Relaxed crystal structures

NiV3O8 (P1), relaxed in r2SCAN+U:
{"group": "P1", "cell": {"a": 3.796, "b": 6.261, "c": 6.298, "alpha": 74.3, "beta": 89.87, "gamma": 72.44}, "sites": [["Ni", "1a", 0, 0, 0], ["V", "1a", 0.5795, 0.828, 0.396], ["V", "1a", 0.7534, 0.6079, 0.9815], ["V", "1a", 0.8797, 0.2129, 0.4138], ["O", "1a", 0.0441, 0.9005, 0.3517], ["O", "1a", 0.1702, 0.6491, 0.9855], ["O", "1a", 0.4181, 0.1525, 0.3794], ["O", "1a", 0.5441, 0.9052, 0.0588], ["O", "1a", 0.6432, 0.7034, 0.6805], ["O", "1a", 0.7376, 0.5183, 0.3314], ["O", "1a", 0.8484, 0.3159, 0.0434], ["O", "1a", 0.9219, 0.142, 0.6801]]}

Cs2NiO3 (Cmcm), relaxed in r2SCAN+U:
{"group": "Cmcm", "cell": {"a": 10.813, "b": 7.715, "c": 5.464}, "sites": [["Cs", "8g", 0.3363, 0.1593, 0.25], ["Ni", "4c", 0, 0.0556, 0.25], ["O", "8e", 0.1132, 0, 0], ["O", "4c", 0, 0.2985, 0.25]]}

Ag2NiV2O7 (C2/c), relaxed in r2SCAN+U:
{"group": "C2/c", "cell": {"a": 9.127, "b": 5.509, "c": 12.462, "beta": 97.37}, "sites": [["Ni", "4c", 0.25, 0.25, 0], ["V", "8f", 0.9126, 0.2444, 0.1226], ["Ag", "8f", 0.0828, 0.7477, 0.1597], ["O", "8f", 0.0409, 0.2643, 0.0393], ["O", "8f", 0.349, 0.454, 0.1373], ["O", "8f", 0.2711, 0.9374, 0.0844], ["O", "4e", 0, 0.3638, 0.25]]}

Cs3NiO2(O2) (P-1), relaxed in r2SCAN+U:
{"group": "P-1", "cell": {"a": 4.915, "b": 5.468, "c": 14.284, "alpha": 89.45, "beta": 84.9, "gamma": 89.99}, "sites": [["Cs", "2i", 0.0458, 0.2416, 0.3222], ["Cs", "2i", 0.251, 0.7511, 0.9483], ["Cs", "2i", 0.4381, 0.2554, 0.7677], ["Ni", "2i", 0.4995, 0.2499, 0.5017], ["O", "2i", 0.0908, 0.6093, 0.1374], ["O", "2i", 0.0906, 0.8836, 0.1373], ["O", "2i", 0.479, 0.0024, 0.5851], ["O", "2i", 0.4791, 0.5118, 0.5847]]}

Cs2Ni(O2)2 (Immm), relaxed in r2SCAN+U:
{"group": "Immm", "cell": {"a": 4.972, "b": 4.947, "c": 13.332}, "sites": [["Ni", "2a", 0, 0, 0], ["Cs", "4i", 0, 0, 0.3481], ["O", "8m", 0.1473, 0, 0.1261]]}

Rb3NiO2(O2) (C2/m), relaxed in r2SCAN+U:
{"group": "C2/m", "cell": {"a": 27.164, "b": 4.451, "c": 5.382, "beta": 90.52}, "sites": [["Rb", "4i", 0.0935, 0, 0.2422], ["Rb", "4i", 0.2792, 0, 0.7512], ["Rb", "4i", 0.3666, 0, 0.255], ["Ni", "4i", 0.499, 0, 0.2498], ["O", "4i", 0.1836, 0, 0.6052], ["O", "4i", 0.1836, 0, 0.8885], ["O", "4i", 0.4551, 0, 0.0015], ["O", "4i", 0.4553, 0, 0.5123]]}

Cs4NiVO6 (P-1), relaxed in r2SCAN+U:
{"group": "P-1", "cell": {"a": 5.491, "b": 6.11, "c": 17.315, "alpha": 85.43, "beta": 92.11, "gamma": 94.33}, "sites": [["Cs", "2i", 0.2574, 0.7823, 0.0165], ["Cs", "2i", 0.2511, 0.2819, 0.1467], ["Cs", "2i", 0.7441, 0.1291, 0.2967], ["Cs", "2i", 0.2222, 0.6376, 0.3417], ["Ni", "2i", 0.7495, -0.0039, 0.4998], ["V", "2i", 0.7697, 0.7391, 0.1569], ["O", "2i", 0.6342, 0.5794, 0.2324], ["O", "2i", 0.0694, 0.7994, 0.1819], ["O", "2i", 0.6382, 0.9852, 0.1382], ["O", "2i", 0.7491, 0.6059, 0.0719], ["O", "2i", 0.0017, -0.0297, 0.4321], ["O", "2i", 0.4961, -0.026, 0.4318]]}

Cs3NiO2(O2) (P-1), relaxed in r2SCAN+U:
{"group": "P-1", "cell": {"a": 5.443, "b": 5.071, "c": 13.958, "alpha": 93.5, "beta": 92.35, "gamma": 87.53}, "sites": [["Cs", "2i", 0.2553, 0.7652, -0.0396], ["Cs", "2i", 0.7449, -0.0296, 0.3265], ["Cs", "2i", 0.2433, 0.4812, 0.2254], ["Ni", "2i", 0.7503, 0.4996, 0.5013], ["O", "2i", 0.4222, 0.9701, 0.1536], ["O", "2i", 0.602, 0.7536, 0.1243], ["O", "2i", 0.5034, 0.4912, 0.4132], ["O", "2i", 0.9977, 0.4843, 0.413]]}

CsNiO2 (P622), relaxed in r2SCAN+U:
{"group": "P622", "cell": {"a": 9.391, "c": 6.223}, "sites": [["Cs", "1b", 0, 0, 0.5], ["Cs", "2c", "1/3", "2/3", 0], ["Cs", "3g", 0.5, 0, 0.5], ["Ni", "6j", 0.2643, 0, 0], ["O", "12n", 0.3365, 0.1744, 0.1942]]}

Cs5NiO2(O2)2 (P-1), relaxed in r2SCAN+U:
{"group": "P-1", "cell": {"a": 5.366, "b": 5.551, "c": 21.404, "alpha": 86.96, "beta": 100.57, "gamma": 73.81}, "sites": [["Cs", "2i", 0.7195, 0.1688, 0.0442], ["Cs", "2i", 0.1743, 0.5194, 0.1335], ["Cs", "2i", 0.6155, 0.8562, 0.2216], ["Cs", "2i", 0.0764, 0.1942, 0.3137], ["Cs", "2i", 0.5377, 0.5567, 0.3974], ["Ni", "2i", 0.753, -0.0074, 0.4998], ["O", "2i", 0.3269, 0.9541, 0.0877], ["O", "2i", 0.5668, 0.7344, 0.0899], ["O", "2i", 0.221, 0.6393, 0.2659], ["O", "2i", 0.4613, 0.422, 0.2668], ["O", "2i", 0.4447, 0.0824, 0.4437], ["O", "2i", -0.0502, 0.0596, 0.4423]]}

Cs5NiO2(O2)2 (P-1), relaxed in r2SCAN+U:
{"group": "P-1", "cell": {"a": 5.477, "b": 5.112, "c": 21.413, "alpha": 89.1, "beta": 92.24, "gamma": 88.98}, "sites": [["Cs", "2i", 0.7511, 0.2337, 0.021], ["Cs", "2i", 0.2393, 0.3947, 0.1508], ["Cs", "2i", 0.7341, 0.8547, 0.202], ["Cs", "2i", 0.2439, 0.0371, 0.3227], ["Cs", "2i", 0.7457, 0.5075, 0.3876], ["Ni", "2i", 0.7503, -0.0003, 0.5009], ["O", "2i", 0.0718, 0.9125, 0.1008], ["O", "2i", 0.8952, 0.7202, 0.0751], ["O", "2i", 0.4138, 0.5446, 0.277], ["O", "2i", 0.5959, 0.3478, 0.2564], ["O", "2i", 0.5037, 0.0088, 0.4437], ["O", "2i", -0.0027, 0.0057, 0.4436]]}

Cs5NiO2(O2)2 (P-1), relaxed in r2SCAN+U:
{"group": "P-1", "cell": {"a": 4.701, "b": 6.128, "c": 20.629, "alpha": 99.04, "beta": 88.81, "gamma": 89.91}, "sites": [["Cs", "2i", 0.7489, 0.7497, 0.0004], ["Cs", "2i", 0.7319, 0.8476, 0.1771], ["Cs", "2i", 0.2158, 0.3529, 0.1917], ["Cs", "2i", 0.7553, 0.468, 0.415], ["Cs", "2i", 0.2707, -0.0889, 0.3395], ["Ni", "1b", 0, 0, 0.5], ["Ni", "1f", 0.5, 0, 0.5], ["O", "2i", 0.2399, 0.6784, 0.0908], ["O", "2i", 0.2397, 0.9194, 0.0894], ["O", "2i", 0.7057, 0.2779, 0.2667], ["O", "2i", 0.7055, 0.5126, 0.2666], ["O", "2i", 0.2531, 0.7818, 0.4638], ["O", "2i", 0.7591, -0.0346, 0.4309]]}

Ag5Ni2V3O12 (C2), relaxed in r2SCAN+U:
{"group": "C2", "cell": {"a": 9.382, "b": 9.268, "c": 7.544, "beta": 111.01}, "sites": [["Ag", "2a", 0, 0, 0], ["Ag", "4c", 0.0238, 0.2453, 0.7765], ["Ag", "4c", 0.2228, 0.3744, 0.1509], ["Ni", "4c", 0.1905, 0.7297, 0.381], ["V", "2b", 0, 0.984, 0.5], ["V", "4c", 0.1574, 0.5478, 0.7309], ["O", "4c", 0.0255, 0.5826, 0.3012], ["O", "4c", 0.0354, 0.8826, 0.3301], ["O", "4c", 0.1531, 0.0889, 0.6275], ["O", "4c", 0.164, 0.3832, 0.6338], ["O", "4c", 0.2383, 0.0336, 0.0278], ["O", "4c", 0.2481, 0.1933, 0.3387]]}

Cs5NiO2(O2)2 (P1), relaxed in r2SCAN+U:
{"group": "P1", "cell": {"a": 5.476, "b": 5.089, "c": 21.46, "alpha": 88.96, "beta": 90.33, "gamma": 90.06}, "sites": [["Cs", "1a", 0.75, 0.23, 0.023], ["Cs", "1a", 0.2662, 0.401, 0.1502], ["Cs", "1a", 0.7634, 0.8647, 0.1951], ["Cs", "1a", 0.2683, 0.0385, 0.3182], ["Cs", "1a", 0.7659, 0.5101, 0.3824], ["Cs", "1a", 0.2485, 0.7731, 0.9674], ["Cs", "1a", 0.7581, 0.601, 0.8404], ["Cs", "1a", 0.2528, 0.1376, 0.7951], ["Cs", "1a", 0.7514, 0.9625, 0.6721], ["Cs", "1a", 0.2429, 0.4911, 0.6077], ["Ni", "1a", 0.7534, 0.0009, 0.496], ["Ni", "1a", 0.2534, 0.0005, 0.4942], ["O", "1a", 0.4046, 0.9109, 0.0956], ["O", "1a", 0.5811, 0.7136, 0.0725], ["O", "1a", 0.4502, 0.5551, 0.2729], ["O", "1a", 0.6247, 0.3547, 0.2504], ["O", "1a", 0.8997, 0.0915, 0.8949], ["O", "1a", 0.0776, 0.2891, 0.9179], ["O", "1a", 0.9346, 0.4465, 0.7176], ["O", "1a", 0.1107, 0.6471, 0.7399], ["O", "1a", 0.5146, 0.0098, 0.439], ["O", "1a", 0.0081, 0.0082, 0.4388], ["O", "1a", 0.492, 0.9937, 0.5512], ["O", "1a", 0.9986, 0.9912, 0.5514]]}

Cs5NiO2(O2)2 (P-1), relaxed in r2SCAN+U:
{"group": "P-1", "cell": {"a": 5.45, "b": 5.265, "c": 20.917, "alpha": 90.83, "beta": 94.14, "gamma": 88.52}, "sites": [["Cs", "2i", 0.25, 0.7428, 0.0004], ["Cs", "2i", 0.5633, 0.0837, 0.1681], ["Cs", "2i", 0.0764, 0.6092, 0.179], ["Cs", "2i", 0.7179, 0.4665, 0.3204], ["Cs", "2i", 0.2366, 0.992, 0.385], ["Ni", "2i", 0.7497, 0.5002, 0.4991], ["O", "2i", 0.6023, 0.5798, 0.1062], ["O", "2i", 0.7412, 0.754, 0.0671], ["O", "2i", 0.8825, 0.9364, 0.2774], ["O", "2i", 1.0362, 1.1201, 0.2457], ["O", "2i", 0.4897, 0.4912, 0.442], ["O", "2i", -0.0031, 0.4921, 0.4421]]}

Cs5NiO2(O2)2 (P-1), relaxed in r2SCAN+U:
{"group": "P-1", "cell": {"a": 5.436, "b": 5.315, "c": 41.374, "alpha": 92.14, "beta": 90.67, "gamma": 88.59}, "sites": [["Cs", "2i", 0.2533, 0.7458, 0.0001], ["Cs", "2i", 0.5613, 0.0864, 0.0874], ["Cs", "2i", 0.0549, 0.5949, 0.0874], ["Cs", "2i", 0.8664, 0.4273, 0.1748], ["Cs", "2i", 0.3629, 0.9389, 0.1748], ["Cs", "2i", 0.1432, 0.7789, 0.2596], ["Cs", "2i", 0.6541, 0.306, 0.2645], ["Cs", "2i", 0.2678, 0.1767, 0.3358], ["Cs", "2i", 0.7712, 0.7085, 0.3683], ["Cs", "2i", 0.2465, 0.7441, 0.4808], ["Ni", "2i", 0.2581, 0.2266, 0.4258], ["Ni", "2i", 0.7582, 0.2263, 0.4267], ["O", "2i", 0.5778, 0.5882, 0.0537], ["O", "2i", 0.7308, 0.7521, 0.0337], ["O", "2i", 0.8855, 0.9292, 0.1411], ["O", "2i", 0.038, 0.0935, 0.1211], ["O", "2i", 0.1916, 0.2732, 0.2284], ["O", "2i", 0.3426, 0.4394, 0.2085], ["O", "2i", 0.4402, 0.643, 0.3143], ["O", "2i", 0.6024, 0.821, 0.2982], ["O", "2i", 0.0113, 0.2147, 0.3969], ["O", "2i", 0.5184, 0.2139, 0.397], ["O", "2i", 0.0041, 0.2404, 0.4555], ["O", "2i", 0.4981, 0.2362, 0.4554]]}
